Relaxed structures: LiCuInAlTe4

In LiCuInAlTe4, a fraction x of the Te atoms was replaced by S. Every composition used one cell of 8 atoms with 4 of these sites, and the atoms and the lattice relaxed.

LiCuInAlTe4 (I-4), relaxed in vdW-DF2 (VASP):
{"group": "I-4", "cell": {"a": 6.406, "c": 12.933}, "sites": [["Al", "2c", 0, 0.5, 0.25], ["Cu", "2d", 0, 0.5, 0.75], ["In", "2b", 0, 0, 0.5], ["Li", "2a", 0, 0, 0], ["Te", "8g", 0.2391, 0.7601, 0.1335]]}

LiCuInAlTe4 (I-4), relaxed in r2SCAN+SOC (our DFT code):
{"group": "I-4", "cell": {"a": 6.198, "c": 12.519}, "sites": [["Al", "2c", 0, 0.5, 0.25], ["Cu", "2d", 0, 0.5, 0.75], ["In", "2b", 0, 0, 0.5], ["Li", "2a", 0, 0, 0], ["Te", "8g", 0.2404, 0.2455, 0.8655]]}

LiCuInAlTe4 (I-4), relaxed in revPBE0 (our DFT code):
{"group": "I-4", "cell": {"a": 6.27, "c": 12.515}, "sites": [["Al", "2c", 0, 0.5, 0.25], ["Cu", "2d", 0, 0.5, 0.75], ["In", "2b", 0, 0, 0.5], ["Li", "2a", 0, 0, 0], ["Te", "8g", 0.2441, 0.7541, 0.1337]]}

LiCuInAlTe3S (P1), relaxed in PBEsol (our DFT code):
8
Lattice="0.0448 5.9698 -4.1939 -0.0065 6.0566 4.3172 4.149 -5.9998 -0.0872" pbc="T T T"
Li 0.076 6.176 -3.911
S 4.166 1.644 -2.133
Al 2.263 2.921 -2.147
Te 1.962 -1.626 -0.139
In 0.028 6.049 -0.072
Te 2.25 4.393 0.036
Cu 1.885 2.906 2.095
Te 4.145 1.6 2.159

LiCuInAlTe3S (P1), relaxed in r2SCAN (our DFT code):
8
Lattice="0.0446 6.0054 -4.2419 -0.0005 6.0762 4.3433 4.1961 -6.0254 -0.0732" pbc="T T T"
Li 0.067 6.203 -3.976
Al 2.297 2.933 -2.164
S 4.196 1.652 -2.147
Te 2.008 -1.63 -0.102
In 0.03 6.082 -0.088
Te 2.254 4.414 0.017
Cu 1.909 2.922 2.117
Te 0.026 7.638 2.236

LiCuInAlTe3S (P1), relaxed in vdW-DF2 (VASP):
8
Lattice="0.0574 6.2064 -4.3852 0.0077 6.2601 4.4629 4.3354 -6.2105 -0.0636" pbc="T T T"
Li 0.077 6.421 -4.109
S 4.314 1.7 -2.256
Al 2.395 3.021 -2.242
Te 2.052 -1.665 -0.067
In 0.044 6.259 -0.094
Te 2.379 4.566 -0.014
Cu 1.959 3.028 2.163
Te 0.071 7.878 2.315

LiCuInAlTe2S2 (P1), relaxed in PBEsol (our DFT code):
8
Lattice="0.0408 5.8139 -4.0419 0.1213 5.861 4.1087 3.9848 -5.7802 0.0069" pbc="T T T"
Li 3.753 0.03 -3.739
S 0.148 7.444 -2.034
Al 2.249 2.937 -1.886
Te 1.924 -1.506 -0.06
In 0.215 5.838 -0.09
S 2.166 4.248 -0.016
Cu 1.961 2.961 1.845
Te 0.147 7.382 2.193

LiCuInAlTe2S2 (P1), relaxed in r2SCAN (our DFT code):
8
Lattice="0.0405 5.8446 -4.0948 0.1113 5.8759 4.1394 4.0326 -5.807 0.0131" pbc="T T T"
Li 3.817 0.035 -3.811
S 0.111 7.473 -2.054
Al 2.269 2.952 -1.904
In 0.212 5.861 -0.105
Te 1.967 -1.518 -0.03
S 2.171 4.267 -0.039
Cu 1.971 2.965 1.862
Te 0.152 7.411 2.181

LiCuInAlTe2S2 (P1), relaxed in vdW-DF2 (VASP):
8
Lattice="0.0425 6.0271 -4.257 0.0999 6.0217 4.2499 4.1718 -5.975 0.032" pbc="T T T"
Li 3.956 0.051 -3.956
S 4.231 1.701 -2.151
Al 2.352 3.046 -1.977
S 2.276 4.399 -0.088
In 0.203 6.026 -0.127
Te 2.014 -1.564 0.009
Cu 2.03 3.029 1.888
Te 0.167 7.611 2.248

LiCuInAlTe2S2 (P1), relaxed in r2SCAN+SOC (our DFT code):
8
Lattice="0.041 5.8447 -4.0948 0.111 5.8758 4.1391 4.0325 -5.807 0.0128" pbc="T T T"
Li 3.817 0.036 -3.811
S 0.111 7.473 -2.054
Al 2.27 2.952 -1.903
In 0.212 5.861 -0.105
Te 1.967 -1.518 -0.03
S 2.172 4.267 -0.039
Cu 1.969 2.964 1.86
Te 0.152 7.412 2.18

LiCuInAlTe2S2 (P1), relaxed in revPBE0 (our DFT code):
8
Lattice="0.0622 5.8373 -4.16 0.1149 5.8589 4.1908 4.0777 -5.7869 0.0108" pbc="T T T"
Li 3.889 0.049 -3.89
S 0.099 7.44 -2.068
Al 2.305 2.954 -1.94
S 2.195 4.282 -0.079
In 0.216 5.849 -0.107
Te 2.014 -1.508 -0.005
Cu 2 2.957 1.882
Te 0.196 7.39 2.188

LiCuInAlTeS3 (P1), relaxed in PBEsol (our DFT code):
8
Lattice="0.087 5.6564 -4.0201 0.0329 5.6164 3.9631 3.8544 -5.5942 0.0014" pbc="T T T"
S 0.116 7.161 -2.029
Al 2.04 2.779 -1.874
Li 3.711 5.892 -0.059
Te 1.787 -1.473 -0.038
S 2.103 4.082 -0.016
In 0.172 5.662 -0.027
Cu 2.02 2.701 1.804
S 0.154 7.141 1.987

LiCuInAlTeS3 (P1), relaxed in r2SCAN (our DFT code):
8
Lattice="0.0786 5.6771 -4.057 0.0266 5.6298 3.9894 3.9072 -5.6167 0.0078" pbc="T T T"
S 3.979 1.567 -2.034
Al 2.052 2.782 -1.89
Li 3.768 5.889 -0.065
Te 1.834 -1.481 -0.016
S 2.102 4.098 -0.044
In 0.168 5.685 -0.032
Cu 2.037 2.713 1.817
S 0.161 7.161 1.99

LiCuInAlTeS3 (P1), relaxed in vdW-DF2 (VASP):
8
Lattice="0.0697 5.8313 -4.1859 0.006 5.7649 4.091 4.0615 -5.7722 0.0157" pbc="T T T"
S 4.06 1.589 -2.12
Al 2.116 2.831 -1.951
S 2.183 4.213 -0.101
In 0.14 5.814 -0.053
Li 3.883 6.028 -0.082
Te 1.87 -1.525 0.015
Cu 2.16 2.823 1.862
S 0.174 7.319 2.065

LiCuInAlS4 (I-4), relaxed in PBEsol (our DFT code):
{"group": "I-4", "cell": {"a": 5.4, "c": 10.957}, "sites": [["Al", "2c", 0, 0.5, 0.25], ["Cu", "2d", 0, 0.5, 0.75], ["In", "2b", 0, 0, 0.5], ["Li", "2a", 0, 0, 0], ["S", "8g", 0.2398, 0.756, 0.1357]]}

LiCuInAlS4 (I-4), relaxed in r2SCAN (our DFT code):
{"group": "I-4", "cell": {"a": 5.447, "c": 10.97}, "sites": [["Al", "2c", 0, 0.5, 0.25], ["Cu", "2d", 0, 0.5, 0.75], ["In", "2b", 0, 0, 0.5], ["Li", "2a", 0, 0, 0], ["S", "8g", 0.2383, 0.7517, 0.1354]]}

LiCuInAlS4 (I-4), relaxed in vdW-DF2 (VASP):
{"group": "I-4", "cell": {"a": 5.607, "c": 11.211}, "sites": [["Al", "2c", 0, 0.5, 0.25], ["Cu", "2d", 0, 0.5, 0.75], ["In", "2b", 0, 0, 0.5], ["Li", "2a", 0, 0, 0], ["S", "8g", 0.2307, 0.7497, 0.1343]]}

LiCuInAlS4 (I-4), relaxed in r2SCAN+SOC (our DFT code):
{"group": "I-4", "cell": {"a": 5.447, "c": 10.968}, "sites": [["Al", "2c", 0, 0.5, 0.25], ["Cu", "2d", 0, 0.5, 0.75], ["In", "2b", 0, 0, 0.5], ["Li", "2a", 0, 0, 0], ["S", "8g", 0.2384, 0.7517, 0.1354]]}

LiCuInAlS4 (I-4), relaxed in revPBE0 (our DFT code):
{"group": "I-4", "cell": {"a": 5.528, "c": 10.963}, "sites": [["Al", "2c", 0, 0.5, 0.25], ["Cu", "2d", 0, 0.5, 0.75], ["In", "2b", 0, 0, 0.5], ["Li", "2a", 0, 0, 0], ["S", "8g", 0.237, 0.7455, 0.1343]]}
